Relaxed point defects in AcCsTa2O7 (P4/mmm)

Each is one defect in a periodic cell, named by the atoms that it adds and removes. Nearby atoms may have rearranged, and its site needn't be the most stable one. Unless it was free, the lattice is the bulk crystal's, which may come from another functional.

O in place of one Ac atom (Ac7Cs8O57Ta16, charge -5), loosely relaxed in r2SCAN:
88
Lattice="7.833 7.833 0 -7.833 7.833 0 0 0 11.5093" pbc="T T T"
O 1.961 5.855 0.042
O 1.986 9.796 0.036
O -5.72 9.919 0.03
O 2.092 13.563 0.024
O -1.942 5.968 0.054
Ac 3.924 7.826 0.087
O -1.968 9.688 0.054
O -1.949 3.902 1.842
O -1.946 11.751 1.847
O 0.005 2.017 1.934
O -5.76 7.826 1.936
O 0.011 9.783 1.939
O 1.965 3.915 1.999
O -3.895 5.848 1.968
O 3.919 5.84 1.966
O 0.009 5.867 1.967
O 1.951 7.826 1.975
O -3.894 9.806 1.999
O 3.92 9.813 1.982
O 1.963 11.737 1.992
O 0.005 13.638 1.951
O -1.945 7.826 2.062
O 5.778 7.827 2.078
Ta -1.915 1.927 2.293
Ta -1.959 5.846 2.323
Ta -5.892 5.898 2.276
Ta -5.895 9.752 2.278
Ta -1.955 9.806 2.326
Ta 1.967 9.804 2.347
Ta -1.916 13.726 2.294
Ta 1.968 5.848 2.351
O -1.91 2.034 4.09
O -1.951 5.762 4.125
O -5.877 5.907 4.083
O -5.901 9.734 4.085
O 1.946 9.772 4.148
O -1.916 9.887 4.128
O -1.928 13.619 4.089
O 1.966 5.88 4.152
Cs -3.964 7.822 5.74
Cs 0.013 3.871 5.836
Cs -0.03 7.828 5.767
Cs 0.013 11.791 5.84
Cs 3.95 7.826 5.932
Cs 7.764 7.83 5.934
Cs -3.91 11.742 5.853
Cs 3.923 11.733 5.859
O -1.923 5.82 7.398
O -5.862 5.921 7.447
O 1.952 5.921 7.401
O -5.876 9.739 7.447
O 1.932 9.731 7.4
O -1.911 9.836 7.401
O -2.002 2.087 7.453
O -2.026 13.571 7.453
O 7.054 7.825 8.847
Ta -1.937 5.818 9.205
Ta 2.024 5.861 9.206
Ta 5.967 6.176 9.211
Ta 5.971 9.472 9.21
Ta -1.937 9.838 9.208
Ta 2.024 9.793 9.205
Ta 1.913 1.917 9.257
Ta 1.913 13.738 9.257
O 4.841 7.826 9.385
O 3.9 10.001 9.531
O 0.043 2.185 9.618
O 1.954 3.915 9.577
O 3.897 5.656 9.562
O -3.889 5.85 9.595
O 0.025 5.893 9.631
O -5.755 7.827 9.63
O -1.943 7.828 9.57
O 1.987 7.827 9.637
O -3.892 9.807 9.579
O 1.96 11.739 9.573
O 0.042 13.457 9.594
O -1.909 3.943 9.676
O 0.023 9.766 9.65
O -1.914 11.716 9.675
O 5.772 5.93 11.447
O 5.755 9.717 11.443
Ac 3.948 11.711 11.446
Ac 0.016 3.841 11.47
Ac -3.945 7.829 11.494
Ac -0.012 7.825 11.498
Ac -3.882 11.766 11.453
Ac 0.015 11.822 11.469

O in place of one Ac atom (Ac7Cs8O57Ta16, charge -2, atomic moments summing to 0.9 μB), loosely relaxed in r2SCAN:
88
Lattice="7.833 7.833 0 -7.833 7.833 0 0 0 11.5093" pbc="T T T"
O 2.078 2.079 0.024
Ac 0.037 3.865 0.019
Ac 3.922 3.921 0.012
O 1.955 5.841 0.034
O -1.947 5.919 0.031
Ac -3.951 7.825 0.015
Ac -0.003 7.827 0.024
O -1.955 9.735 0.032
O 1.965 9.812 0.033
Ac 3.921 11.734 0.01
Ac 0.035 11.789 0.019
O 2.072 13.575 0.025
Ac 3.967 7.826 0.061
O -1.952 3.905 1.884
O 3.926 5.85 1.949
O -5.785 7.826 1.936
O 1.984 7.826 1.923
O -1.953 11.745 1.887
O 0.008 2.038 1.959
O 1.975 3.911 1.991
O -3.906 5.852 1.969
O 0.012 5.876 1.961
O -1.956 7.825 1.995
O 5.795 7.826 2.01
O -3.906 9.799 1.973
O 0.012 9.775 1.955
O 3.927 9.803 1.954
O 1.973 11.74 1.99
O 0.008 13.615 1.964
Ta -1.913 1.921 2.323
Ta -5.899 5.902 2.329
Ta -1.961 5.854 2.345
Ta -5.9 9.749 2.328
Ta -1.959 9.796 2.347
Ta -1.914 13.73 2.323
Ta 1.977 5.858 2.355
Ta 1.976 9.793 2.354
O -1.929 1.97 4.112
O -1.949 5.806 4.136
O -5.893 5.922 4.121
O 1.982 5.9 4.147
O -5.898 9.723 4.121
O 1.975 9.745 4.145
O -1.942 9.837 4.138
O -1.935 13.676 4.112
Cs 0.031 3.912 5.777
Cs -3.91 7.823 5.76
Cs -0.004 7.828 5.766
Cs 3.948 7.821 5.809
Cs 7.82 7.828 5.839
Cs -3.921 11.725 5.778
Cs 0.03 11.749 5.775
Cs 3.911 11.751 5.776
O -1.945 2.137 7.424
O -5.864 5.923 7.43
O -1.939 5.852 7.41
O 1.969 5.908 7.414
O -5.866 9.735 7.429
O -1.934 9.808 7.411
O 1.961 9.751 7.412
O -1.95 13.518 7.425
Ta 1.929 1.93 9.224
Ta -1.907 1.985 9.208
Ta -1.951 5.873 9.2
Ta 1.994 5.856 9.207
O 5.187 7.828 9.166
Ta -1.951 9.782 9.201
Ta 1.993 9.8 9.205
Ta -1.908 13.671 9.209
Ta 1.929 13.725 9.225
O 6.688 7.827 9.268
O 0.032 2.234 9.548
O 0.032 13.421 9.547
O -1.973 3.94 9.646
O 2.019 3.915 9.584
O 3.912 5.75 9.602
O -3.901 5.902 9.595
O 0.017 5.864 9.613
O -5.886 7.827 9.622
O -1.918 7.827 9.586
O 2.021 7.828 9.646
O -3.901 9.752 9.593
O 0.016 9.792 9.62
O 3.912 9.91 9.59
O -1.975 11.716 9.647
O 2.016 11.74 9.586
O 5.775 5.875 11.463
O 5.766 9.778 11.459

O in place of one Ac atom (Ac7Cs8O57Ta16, charge -4, atomic moments summing to 0.9 μB), loosely relaxed in r2SCAN:
88
Lattice="7.833 7.833 0 -7.833 7.833 0 0 0 11.5093" pbc="T T T"
O 1.959 5.843 0.034
O -1.944 5.958 0.042
Ac -0.006 7.826 0.002
O -1.963 9.694 0.043
O 1.977 9.81 0.032
O -5.73 9.927 0.021
O 2.089 13.555 0.02
Ac 3.959 7.825 0.064
O 0.006 2.032 1.942
O -1.952 3.903 1.857
O -5.765 7.826 1.937
O 1.967 7.826 1.939
O 0.013 9.783 1.94
O -1.951 11.748 1.859
O 1.975 3.917 2.001
O 3.922 5.846 1.961
O -3.896 5.852 1.972
O 0.013 5.868 1.957
O -1.941 7.826 2.035
O -3.896 9.801 1.989
O 3.922 9.806 1.971
O 1.976 11.735 2
O 0.006 13.621 1.954
O 5.781 7.826 2.057
Ta -1.913 1.923 2.303
Ta -1.958 5.848 2.33
Ta -5.896 5.902 2.289
Ta -5.898 9.749 2.29
Ta -1.956 9.803 2.331
Ta -1.915 13.729 2.302
Ta 1.974 5.854 2.352
Ta 1.973 9.797 2.35
O -1.916 2.005 4.099
O -1.943 5.78 4.128
O -5.887 5.917 4.093
O 1.972 5.901 4.15
O -5.903 9.727 4.094
O 1.957 9.747 4.147
O -1.924 9.867 4.13
O -1.928 13.642 4.097
Cs -3.958 7.822 5.747
Cs -3.908 3.907 5.822
Cs 0.032 3.893 5.809
Cs -0.027 7.829 5.768
Cs -3.908 11.734 5.821
Cs 0.032 11.772 5.812
Cs 3.947 7.822 5.919
Cs 7.781 7.829 5.932
O -1.927 5.824 7.408
O -5.864 5.921 7.446
O 1.956 5.923 7.406
O -5.875 9.739 7.445
O 1.944 9.732 7.405
O -1.918 9.835 7.41
O -1.96 2.137 7.46
O -1.972 13.518 7.462
O 6.918 7.827 9.05
Ta -1.945 5.834 9.209
Ta 2.008 5.859 9.207
Ta 5.932 6.022 9.241
O 4.938 7.829 9.196
Ta 5.933 9.634 9.24
Ta -1.944 9.821 9.21
Ta 2.007 9.795 9.206
Ta 1.922 1.927 9.254
Ta 1.923 13.727 9.254
O 0.035 2.208 9.575
O 1.974 3.921 9.571
O 3.902 5.683 9.577
O -3.895 5.863 9.589
O 0.023 5.89 9.623
O -5.814 7.827 9.609
O -1.943 7.827 9.568
O 2.021 7.827 9.64
O -3.895 9.791 9.578
O 0.023 9.766 9.636
O 3.903 9.976 9.56
O 1.972 11.733 9.569
O 0.034 13.444 9.562
O -1.93 3.933 9.673
O -1.932 11.721 9.674
O 5.75 9.724 11.448
Ac 0.025 3.84 11.497
Ac -3.894 3.893 11.483
O 5.763 5.928 11.45
Ac -3.97 7.826 11.503
Ac -3.892 11.76 11.486
Ac 0.023 11.822 11.495

O in place of one Ta atom (Ac8Cs8O57Ta15, charge -1, atomic moments summing to 1.7 μB), loosely relaxed in r2SCAN:
88
Lattice="7.833 7.833 0 -7.833 7.833 0 0 0 11.5093" pbc="T T T"
Ac -3.924 3.976 0.003
O 2.013 5.842 0.029
Ac 3.993 7.806 0.027
Ac -7.721 7.861 0.034
Ac -0.049 7.868 0.017
O 1.904 9.81 0.017
Ac -3.893 11.655 0.033
Ac 0.02 11.745 0
O -1.767 1.929 0.068
Ac -4.003 7.911 0.114
O 1.974 4.177 1.53
O -5.873 7.691 1.769
O -3.812 9.826 1.78
O 0.036 1.996 1.903
O -1.918 3.912 1.942
O 0.009 5.957 1.932
O -1.959 7.829 1.923
O 1.993 7.85 1.922
O 3.938 9.781 1.89
O 1.987 11.742 1.926
O -1.916 11.756 1.929
O 0.014 13.652 1.87
O -3.896 5.826 1.96
O 3.95 5.955 2.024
O 5.949 7.839 1.97
O 0.003 9.776 1.98
Ta -1.943 5.877 2.338
Ta 1.927 9.822 2.327
Ta -5.871 5.917 2.363
Ta 1.967 5.924 2.368
Ta -2.029 9.794 2.365
Ta 5.84 9.796 2.351
Ta -1.92 13.693 2.35
O 1.321 2.028 2.8
O 1.112 2.01 4.036
O -1.936 1.97 4.137
O 1.922 5.677 4.145
O -1.932 5.876 4.128
O 1.998 9.799 4.12
O -1.875 13.672 4.138
O -5.926 5.985 4.158
O -2.088 9.785 4.164
Cs 3.914 7.826 5.684
Cs -0.021 7.866 5.718
Cs 3.868 11.753 5.742
Cs -3.905 7.793 5.757
Cs 0.006 11.723 5.753
Cs -3.877 11.755 5.776
Cs -0.063 15.567 5.947
Cs -0.107 3.987 5.977
O 1.95 5.981 7.332
O -5.79 9.784 7.278
O -1.928 5.901 7.407
O 5.874 5.873 7.403
O 2.096 9.658 7.428
O -1.939 9.777 7.364
O 5.7 9.771 7.362
O 1.933 13.618 7.362
Ta 1.975 5.868 9.109
Ta -5.846 9.773 9.105
Ta 5.876 9.78 9.135
Ta -1.954 5.883 9.199
Ta -1.932 9.779 9.155
Ta 1.999 9.753 9.21
Ta -1.948 13.699 9.193
Ta 1.972 13.681 9.156
O -0.009 1.969 9.347
O 1.981 3.937 9.457
O -3.901 5.846 9.529
O -5.859 7.803 9.455
O 0.044 9.745 9.497
O -3.879 9.79 9.548
O 1.989 11.699 9.523
O -1.96 3.896 9.568
O 0.033 5.861 9.591
O 3.918 5.874 9.551
O -1.933 7.826 9.582
O 5.891 7.835 9.583
O -1.916 11.741 9.557
O 0.011 13.696 9.591
O 1.994 7.783 9.71
O 3.952 9.761 9.731
O 1.878 1.935 11.208
O -1.829 9.793 11.449
O 2.014 13.608 11.415
Ac 0.03 3.857 11.47
O -1.961 5.851 11.5
O 5.823 5.879 11.507

O in place of one Ta atom (Ac8Cs8O57Ta15, charge -3, atomic moments summing to 1.7 μB), relaxed in r2SCAN:
88
Lattice="7.833 7.833 0 -7.833 7.833 0 0 0 11.5093" pbc="T T T"
Ac 0.083 3.833 0.112
Ac -7.748 7.915 0.113
Ac -3.999 7.916 0.113
Ac -3.997 11.665 0.112
O -0.141 1.957 1.781
O 1.96 4.058 1.781
O -5.873 7.691 1.784
O -3.773 9.791 1.782
O -1.99 3.923 1.917
O -3.907 5.84 1.918
O -0.007 5.908 1.918
O 3.926 5.908 1.916
O -1.925 7.824 1.923
O 1.96 7.842 1.887
O 5.844 7.824 1.923
O 0.012 9.79 1.891
O 3.907 9.79 1.894
O 1.959 11.738 1.896
O -1.923 11.756 1.917
O -0.007 13.674 1.92
Ta -1.924 1.957 2.345
Ta 1.959 5.841 2.343
Ta -5.873 5.907 2.346
Ta -1.957 5.872 2.312
Ta -1.989 9.79 2.344
Ta 1.959 9.789 2.304
Ta -1.957 13.705 2.312
O 1.959 1.961 3.251
O 1.96 5.802 4.149
O -1.956 5.865 4.111
O 1.958 9.781 4.104
O -1.961 13.698 4.111
O -1.886 1.958 4.151
O -5.873 5.943 4.152
O -2.026 9.79 4.15
O 1.954 1.955 4.49
Cs 0.016 7.846 5.732
Cs 3.901 7.847 5.731
Cs 0.015 11.732 5.73
Cs 3.904 11.733 5.73
Cs -0.067 3.984 5.883
Cs -3.848 7.765 5.883
Cs 7.765 7.764 5.884
Cs -3.848 11.816 5.88
O 1.959 1.96 7.318
O 1.96 9.791 7.326
O -1.958 5.881 7.403
O 1.962 5.921 7.376
O 5.876 5.88 7.403
O -1.917 9.797 7.376
O 5.84 9.797 7.376
O 1.963 13.675 7.375
Ta 1.96 1.959 9.146
Ta 1.96 9.792 9.123
Ta -1.961 1.96 9.179
Ta -5.873 5.871 9.178
Ta -1.957 5.877 9.205
Ta 1.96 5.88 9.179
Ta 5.876 5.876 9.205
Ta -1.953 9.793 9.179
O -0.012 1.959 9.509
O 1.96 3.931 9.503
O -5.874 7.82 9.51
O 1.959 7.853 9.529
O -3.901 9.791 9.507
O 0.02 9.793 9.524
O 3.9 9.791 9.522
O 1.96 11.732 9.522
O -1.965 3.918 9.562
O -3.915 5.867 9.563
O 0.001 5.885 9.559
O 3.919 5.886 9.562
O -1.948 7.834 9.56
O 5.869 7.834 9.56
O -1.949 11.751 9.562
O 0.002 13.698 9.559
O 1.96 1.962 11.257
O 1.959 5.956 11.425
O -1.872 9.789 11.427
O 5.789 9.789 11.427
O 1.958 13.62 11.428
O -1.957 5.878 11.499
O 5.879 5.879 11.499
Ac 0.003 7.834 11.5
Ac 3.916 7.836 11.501
O 1.961 9.795 11.464
Ac 0.003 11.747 11.501
Ac 3.916 11.746 11.501

O in place of one Ta atom (Ac8Cs8O57Ta15, charge -2, atomic moments summing to 0.9 μB), loosely relaxed in r2SCAN:
88
Lattice="7.833 7.833 0 -7.833 7.833 0 0 0 11.5093" pbc="T T T"
Ac 0.1 3.883 0.034
Ac -3.918 3.969 0
Ac 3.912 7.773 0.001
Ac -7.73 7.862 0.039
O -1.727 1.967 0.068
Ac 3.849 3.848 0.103
Ac -3.991 7.893 0.104
O 1.966 4.073 1.757
O -5.869 7.669 1.775
O -3.791 9.784 1.764
O 0.038 1.955 1.927
O 0.004 5.929 1.863
O -1.93 7.823 1.908
O 1.989 7.847 1.914
O 5.928 7.833 1.94
O 3.943 9.786 1.855
O -1.934 11.749 1.935
O 1.99 11.726 1.894
O 0.004 13.643 1.861
O -1.908 3.908 1.965
O -3.888 5.819 1.991
O 3.944 5.926 1.993
O 0.01 9.788 1.986
Ta -5.875 5.895 2.35
Ta -1.931 5.88 2.328
Ta 1.937 9.787 2.315
Ta 5.841 9.787 2.333
Ta -1.932 13.696 2.327
Ta 1.958 5.844 2.351
Ta -2.015 9.785 2.357
O 1.339 1.948 2.846
O 1.118 1.977 4.076
O 1.888 5.765 4.15
O -1.894 5.899 4.12
O 2.023 9.794 4.109
O 5.881 9.778 4.123
O -1.893 13.693 4.12
O -5.946 5.96 4.15
O -2.093 9.772 4.156
Cs -3.939 3.941 5.694
Cs 3.911 3.932 5.741
Cs -3.926 7.817 5.737
Cs 3.895 7.807 5.693
Cs -0.002 7.852 5.747
Cs 0 11.724 5.734
Cs -0.08 4.006 5.986
Cs -0.077 15.57 5.972
O -5.759 9.795 7.296
O -1.935 5.899 7.407
O 1.927 5.921 7.372
O -1.994 9.781 7.379
O 2.119 9.796 7.37
O 5.703 9.771 7.373
O 1.916 13.629 7.372
O -1.931 13.696 7.409
Ta -1.951 1.952 9.149
Ta -5.841 9.788 9.125
Ta -1.95 5.881 9.203
Ta 1.973 5.881 9.171
Ta -1.943 9.787 9.173
Ta 2.002 9.788 9.156
Ta -1.949 13.695 9.204
Ta 1.971 13.691 9.17
O 0 1.947 9.333
O 0.046 9.779 9.45
O 1.976 3.929 9.504
O -3.901 5.845 9.515
O 3.933 5.883 9.519
O -5.846 7.812 9.477
O 1.998 7.847 9.536
O -1.941 3.9 9.571
O 0.015 5.87 9.609
O -1.93 7.829 9.589
O 5.884 7.84 9.599
O -3.882 9.792 9.6
O -1.917 11.746 9.564
O 1.985 11.726 9.562
O 0.015 13.713 9.616
O 3.951 9.791 9.726
O 1.864 1.942 11.227
O -5.795 5.797 11.426
O 2.033 5.971 11.427
O -1.795 9.801 11.443
O -2.009 5.847 11.503
O 5.819 5.863 11.506
Ac 0.015 7.842 11.504
O 1.887 9.774 11.499
Ac 0.012 11.732 11.505

Cs in place of one O atom (Ac8Cs9O55Ta16, charge +1), loosely relaxed in r2SCAN:
88
Lattice="7.833 7.833 0 -7.833 7.833 0 0 0 11.5093" pbc="T T T"
O -1.901 3.941 1.847
O 1.901 3.941 1.848
O -3.921 9.809 1.778
O 3.92 9.809 1.778
O -1.97 11.729 1.809
O 1.969 11.729 1.808
O -3.89 5.862 1.86
O 0 5.926 1.909
O 3.889 5.862 1.86
O -5.913 7.848 1.929
O -1.989 7.841 1.93
O 1.988 7.841 1.93
O 5.913 7.848 1.928
O -0.001 13.687 1.873
O 0 9.795 2.001
Ta -1.956 2.008 2.232
Ta 1.956 2.008 2.232
Ta -1.998 13.664 2.219
Ta 1.997 13.664 2.22
Ta -1.941 5.893 2.319
Ta 1.941 5.893 2.319
Ta -1.967 9.788 2.304
Ta 1.967 9.788 2.304
O -1.884 2.071 4.015
O 1.881 2.072 4.015
O -2.04 13.586 4.005
O 2.038 13.585 4.006
O -1.954 5.876 4.099
O 1.953 5.876 4.099
O -2.058 9.826 4.083
O 2.056 9.826 4.083
Cs -0.001 15.589 4.194
Cs -3.896 3.93 5.711
Cs -0.001 3.912 5.729
Cs 3.897 3.93 5.712
Cs -3.938 7.836 5.708
Cs 3.937 7.837 5.708
Cs 0 7.853 5.719
Cs 0.001 11.732 5.723
Cs 0 0.026 7.252
O -1.964 5.883 7.338
O 1.964 5.883 7.338
O -2.045 9.829 7.357
O 2.045 9.829 7.357
O -5.737 9.862 7.415
O 5.737 9.861 7.415
O -2.015 13.627 7.421
O 2.015 13.626 7.421
Ta -1.948 5.896 9.118
Ta 1.948 5.896 9.118
Ta -1.958 9.793 9.134
Ta 1.958 9.793 9.135
Ta -2.001 2.007 9.198
Ta 2.001 2.007 9.198
Ta -5.836 5.842 9.209
Ta 5.836 5.842 9.209
O 0 9.826 9.443
O 0 1.988 9.466
O 0 5.885 9.514
O -5.878 7.843 9.535
O -1.963 7.844 9.507
O 1.962 7.844 9.506
O 5.877 7.844 9.535
O -1.976 3.948 9.586
O 1.976 3.948 9.586
O -3.894 5.889 9.575
O 3.894 5.889 9.574
O -1.987 11.738 9.62
O 1.986 11.738 9.621
O 0 13.694 9.559
O -3.904 9.8 9.669
O 3.903 9.8 9.669
Ac 0 0.024 11.47
O -1.854 1.969 11.482
O 1.854 1.969 11.482
Ac -3.895 3.942 11.474
Ac 3.894 3.943 11.475
Ac 0 3.962 11.458
O -5.834 5.901 11.477
O -1.943 5.93 11.473
O 1.943 5.93 11.473
O 5.834 5.9 11.477
Ac -3.873 7.827 11.476
Ac 0 7.838 11.475
Ac 3.872 7.827 11.476
O -1.844 9.734 11.472
O 1.844 9.733 11.472
Ac 0 11.695 11.472

Cs in place of one O atom (Ac8Cs9O55Ta16, charge +3), loosely relaxed in r2SCAN:
88
Lattice="7.833 7.833 0 -7.833 7.833 0 0 0 11.5093" pbc="T T T"
O -1.922 1.957 0.017
O 1.959 5.84 0.015
O -5.874 5.907 0.014
Ac 0.021 7.856 0.026
Ac 3.896 7.856 0.026
O -1.992 9.79 0.017
Ac 0.021 11.726 0.026
Ac 3.896 11.726 0.026
O 1.958 9.792 0.06
Ta 1.958 1.958 1.687
O 0.043 1.957 1.931
O -1.951 3.919 1.932
O 1.959 3.875 1.924
O -3.912 5.879 1.93
O -0.004 5.868 1.931
O 3.921 5.868 1.931
O -1.965 7.827 1.933
O 5.882 7.827 1.933
O -5.874 7.873 1.922
O -3.959 9.79 1.928
O -1.964 11.752 1.932
O -0.003 13.712 1.93
O 1.959 7.822 1.984
O -0.01 9.79 1.993
O 3.927 9.79 1.992
O 1.959 11.758 1.987
Ta -1.951 1.957 2.345
Ta -5.874 5.88 2.345
Ta 1.959 5.868 2.345
Ta -1.966 9.79 2.345
Ta -1.958 5.873 2.378
Ta 1.959 9.789 2.38
Ta -1.957 13.706 2.378
O -1.797 1.955 4.123
O 1.958 5.713 4.123
O -5.875 6.038 4.122
O -2.125 9.789 4.123
O -1.96 5.87 4.156
O 1.959 9.784 4.162
O -1.955 13.703 4.157
Cs -5.873 9.785 4.615
Cs 0.065 7.898 5.715
Cs 3.852 7.899 5.715
Cs 0.065 11.683 5.713
Cs 3.852 11.684 5.713
Cs -0.268 4.186 6.013
Cs 4.188 4.191 6.016
Cs -3.639 7.56 6.017
Cs 7.56 7.565 6.014
O -5.873 9.791 7.26
O -1.953 5.875 7.4
O 1.959 5.917 7.389
O 5.875 5.877 7.399
O -1.92 9.795 7.389
O 1.96 9.795 7.403
O 5.837 9.795 7.389
O 1.959 13.672 7.388
Ta 1.959 1.958 9.051
Ta -1.957 5.874 9.181
Ta 1.959 5.886 9.167
Ta 5.875 5.875 9.181
Ta -1.947 9.791 9.167
Ta 1.959 9.792 9.18
Ta 5.865 9.791 9.167
Ta 1.959 13.697 9.166
O 0.018 1.958 9.535
O 1.959 3.899 9.532
O -5.874 7.85 9.534
O -3.934 9.791 9.536
O -1.957 3.918 9.578
O -3.914 5.875 9.578
O -0.001 5.874 9.581
O 3.919 5.874 9.579
O -1.959 7.831 9.576
O 1.959 7.835 9.62
O 5.876 7.831 9.576
O 0.002 9.791 9.62
O 3.916 9.791 9.621
O 1.959 11.748 9.619
O -1.959 11.751 9.578
O -0.001 13.708 9.579
O 1.957 1.959 11.378
Ac -0.109 4.025 11.444
Ac -3.806 7.723 11.444
Ac 7.723 7.723 11.444
Ac -3.806 11.858 11.444
O -1.958 5.875 11.488
O 5.875 5.875 11.488

Cs in place of one O atom (Ac8Cs9O55Ta16, charge +2, atomic moments summing to 0.4 μB), loosely relaxed in r2SCAN:
88
Lattice="7.833 7.833 0 -7.833 7.833 0 0 0 11.5093" pbc="T T T"
O -1.763 1.973 0.04
O 1.763 1.973 0.04
O -1.88 3.933 1.849
O 1.88 3.933 1.849
O -3.895 9.81 1.791
O 3.894 9.81 1.79
O -1.974 11.726 1.827
O 1.974 11.726 1.826
O -3.891 5.866 1.872
O 0 5.931 1.893
O 3.891 5.866 1.872
O -1.987 7.844 1.941
O 1.986 7.844 1.941
O -5.936 7.855 1.913
O 5.935 7.855 1.913
O 0 13.68 1.858
O 0 9.801 2.006
Ta -5.764 9.833 2.203
Ta 5.763 9.833 2.203
Ta -1.993 13.66 2.229
Ta 1.992 13.66 2.229
Ta -1.939 5.893 2.327
Ta 1.939 5.893 2.327
Ta -1.934 9.786 2.324
Ta 1.933 9.786 2.324
O -1.934 2.066 3.985
O 1.931 2.066 3.985
O -2.019 13.609 4.012
O 2.017 13.609 4.012
O -1.944 5.868 4.102
O 1.942 5.868 4.102
O -2.035 9.821 4.098
O 2.034 9.822 4.098
Cs -0.001 15.651 4.168
Cs -3.906 3.935 5.712
Cs 0 3.911 5.714
Cs 3.907 3.935 5.712
Cs -3.927 7.83 5.715
Cs 3.926 7.83 5.716
Cs 0 7.854 5.739
Cs 0 11.742 5.743
Cs 0 0.023 7.23
O -1.953 5.871 7.324
O 1.954 5.871 7.324
O -2.068 9.83 7.364
O 2.069 9.831 7.364
O -5.731 9.859 7.418
O 5.732 9.859 7.418
O -2.006 13.635 7.409
O 2.007 13.634 7.408
Ta -1.947 5.893 9.099
Ta 1.947 5.893 9.099
Ta -1.963 9.792 9.136
Ta 1.963 9.792 9.136
Ta -1.996 2.005 9.192
Ta 1.996 2.005 9.192
Ta -5.836 5.842 9.192
Ta 5.836 5.842 9.192
O 0 9.815 9.439
O 0 1.982 9.453
O 0 5.881 9.52
O -5.874 7.844 9.546
O -1.969 7.839 9.501
O 1.969 7.839 9.501
O 5.874 7.844 9.546
O -1.975 3.944 9.595
O 1.975 3.945 9.596
O -3.894 5.882 9.558
O 3.894 5.882 9.558
O -1.983 11.739 9.613
O 1.982 11.74 9.614
O 0 13.706 9.564
O -3.916 9.802 9.707
O 3.916 9.802 9.707
Ac 0 3.998 11.436
Ac 0 15.647 11.439
Ac -3.916 3.968 11.46
Ac 3.916 3.968 11.46
O -5.82 5.888 11.473
O -1.959 5.936 11.47
O 1.958 5.936 11.47
O 5.819 5.888 11.473
Ac -3.845 7.8 11.459
Ac -0.001 7.845 11.465
Ac 3.845 7.8 11.459
O -1.842 9.734 11.483
O 1.841 9.733 11.482
Ac -0.001 11.688 11.465

Cs in place of one Ac atom (Ac7Cs9O56Ta16, charge -1, atomic moments summing to 0.9 μB), loosely relaxed in r2SCAN:
88
Lattice="7.833 7.833 0 -7.833 7.833 0 0 0 11.5093" pbc="T T T"
O -1.975 3.917 1.94
O 1.977 3.917 1.938
O -3.912 5.861 1.94
O 0.001 5.864 1.904
O 3.913 5.861 1.94
O -1.959 7.832 1.898
O 1.96 7.832 1.901
O -3.912 9.802 1.944
O 0.001 9.798 1.894
O 3.914 9.804 1.948
O -1.974 11.746 1.939
O 1.975 11.746 1.937
O 0.001 2.055 2.045
O -5.78 7.832 2.045
O 5.782 7.832 2.045
O 0.001 13.611 2.048
Ta -1.961 5.869 2.324
Ta 1.963 5.87 2.325
Ta -1.961 9.795 2.325
Ta 1.963 9.795 2.324
Ta -1.954 1.954 2.382
Ta -5.878 5.879 2.379
Ta 5.879 5.878 2.379
Ta -5.877 9.786 2.381
O -1.942 5.887 4.113
O 1.943 5.885 4.113
O -1.937 9.77 4.113
O 1.936 9.772 4.112
O -1.985 1.985 4.164
O -5.84 5.84 4.161
O 5.841 5.841 4.161
O -5.845 9.818 4.162
Cs -3.915 3.916 5.749
Cs 0.002 7.832 5.749
Cs 3.895 7.835 5.749
Cs 0.001 3.939 5.751
Cs -7.831 7.832 5.75
Cs -3.894 7.835 5.751
Cs -3.915 11.749 5.751
Cs 0.001 11.733 5.75
O -1.986 1.992 7.338
O 1.99 1.992 7.34
O -5.838 5.847 7.339
O 5.842 5.85 7.339
O -1.942 5.896 7.387
O 1.945 5.897 7.385
O -1.933 9.779 7.385
O 1.937 9.782 7.386
Ta -1.953 1.956 9.119
Ta 1.956 1.955 9.122
Ta -5.877 5.882 9.121
Ta 5.88 5.881 9.121
Ta -1.961 5.871 9.175
Ta 1.963 5.873 9.173
Ta -1.961 9.798 9.172
Ta 1.964 9.798 9.174
O 0.001 2.053 9.455
O -5.777 7.834 9.456
O 5.779 7.835 9.457
O 0.002 13.616 9.45
O -1.971 3.919 9.561
O 1.974 3.921 9.559
O -3.912 5.859 9.559
O 0.001 5.871 9.594
O 3.914 5.861 9.558
O -1.962 7.834 9.6
O 1.965 7.835 9.598
O -3.911 9.808 9.553
O 0.002 9.797 9.604
O 3.914 9.809 9.553
O -1.97 11.748 9.559
O 1.973 11.749 9.563
O 2.043 2.042 11.502
Ac -3.913 3.915 11.505
Ac -0.001 3.889 11.504
O -5.792 5.792 11.505
O 5.794 5.793 11.504
O -1.97 5.863 11.504
O 1.972 5.859 11.504
Cs -7.829 7.831 11.505
Ac -3.944 7.837 11.505
Ac 0.006 7.825 11.504
Ac 3.938 7.837 11.506
O -1.972 9.802 11.504
O 1.977 9.804 11.504
O 5.792 9.87 11.507
Ac -3.914 11.749 11.504
Ac -0.002 11.791 11.504
